Relaxed point defects in La4Pb3 (I-43d)

Each is one defect in a periodic cell, named by the atoms that it adds and removes. Nearby atoms may have rearranged, and its site needn't be the most stable one. Unless it was free, the lattice is the bulk crystal's, which may come from another functional.

One La vacancy (La31Pb24), relaxed in r2SCAN+rVV10:
55
Lattice="9.8687 9.8687 0 0 -9.8687 9.8687 9.8687 0 -9.8687" pbc="T T T"
La 16.592 8.077 -8.097
Pb 16.06 4.943 -7.382
La 13.012 3.144 -6.725
Pb 9.85 2.59 -6.058
La 10.537 -0.544 -5.923
La 19.084 5.664 -5.607
Pb 7.427 -1.209 -4.948
Pb 12.355 6.191 -4.926
La 14.115 -0.678 -4.177
La 15.496 5.627 -4.242
La 14.13 9.215 -4.204
Pb 14.812 2.487 -3.677
La 8.071 1.8 -3.152
La 17.946 1.772 -3.145
La 11.656 3.153 -3.149
Pb 11.07 -0.013 -2.556
Pb 8.643 4.956 -2.466
Pb 8.659 -4.948 -2.442
La 11.669 -3.152 -1.798
La 8.075 -1.794 -1.794
La 11.64 6.724 -1.792
Pb 14.825 -2.466 -1.226
Pb 4.921 -2.442 -1.209
La 14.111 0.682 -0.664
La 5.691 4.247 -0.678
La 15.533 4.262 -0.654
La 3.946 0.668 -0.544
Pb 12.459 -6.058 -0.018
Pb 7.313 1.201 -0.013
Pb 17.291 1.166 0.027
Pb 12.353 3.69 -0.002
La 10.497 0.628 0.628
La 9.325 -5.923 0.668
La 9.205 4.242 0.682
Pb 9.856 -2.556 1.201
Pb 9.895 7.423 1.166
La 3.167 -3.142 1.788
La 13.022 -3.149 1.788
La 6.717 -1.798 1.8
Pb 6.177 -4.949 2.485
Pb 13.559 -0.002 2.484
Pb 3.811 -0.018 2.59
La 13.017 3.148 3.148
La 6.727 -8.081 3.167
La 6.72 1.788 3.153
Pb 9.867 2.484 3.69
La 9.191 -4.177 4.247
La 10.55 -0.664 4.242
Pb 2.485 -3.692 4.92
Pb 7.403 -1.226 4.956
La 5.633 -4.236 5.633
Pb 4.92 -7.384 6.177
La 1.788 -6.701 6.727
Pb 11.035 0.027 7.423
La 8.145 -1.724 8.145

One Pb vacancy (La32Pb23), relaxed in r2SCAN+rVV10:
55
Lattice="9.8687 9.8687 0 0 -9.8687 9.8687 9.8687 0 -9.8687" pbc="T T T"
La 10.469 0.737 -9.217
La 16.602 8.091 -8.103
Pb 16.059 4.948 -7.384
La 13.084 3.124 -6.718
Pb 9.924 2.419 -6.177
La 10.469 -0.737 -5.586
La 19.063 5.62 -5.619
Pb 7.368 -1.236 -4.928
Pb 12.343 6.134 -4.936
La 14.055 -0.684 -4.278
La 15.487 5.627 -4.233
La 14.097 9.201 -4.242
Pb 14.787 2.444 -3.749
La 17.945 1.783 -3.153
La 11.642 3.135 -3.153
La 8.067 1.778 -3.109
Pb 8.635 -4.934 -2.467
Pb 11.08 -0.018 -2.453
Pb 8.635 4.934 -2.467
La 11.652 -3.169 -1.775
La 8.076 -1.783 -1.782
La 11.642 6.733 -1.782
Pb 14.796 -2.465 -1.268
Pb 4.919 -2.444 -1.185
La 4.186 0.684 -0.656
La 14.097 0.667 -0.692
La 5.628 4.249 -0.668
La 15.487 4.242 -0.702
Pb 12.352 -6.216 0.023
Pb 7.346 1.225 0.048
Pb 17.237 1.236 -0.007
Pb 12.343 3.735 0.002
La 9.194 -5.62 0.685
La 10.537 0.701 0.69
La 9.203 4.292 0.689
Pb 9.902 -2.474 1.231
Pb 9.924 7.449 1.242
La 6.801 -1.815 1.73
La 13.042 -3.159 1.8
La 3.215 -3.124 1.784
Pb 6.19 -4.948 2.449
Pb 13.569 0 2.467
La 13.042 3.159 3.135
La 6.734 -8.091 3.168
La 6.801 1.815 3.204
Pb 9.902 2.474 3.704
La 9.203 -4.292 4.245
La 10.537 -0.701 4.245
Pb 2.483 -3.653 4.911
Pb 7.346 -1.225 4.887
La 5.628 -4.249 5.603
Pb 4.927 -7.404 6.202
La 1.783 -6.7 6.709
Pb 11.08 0.018 7.388
La 8.067 -1.778 8.044
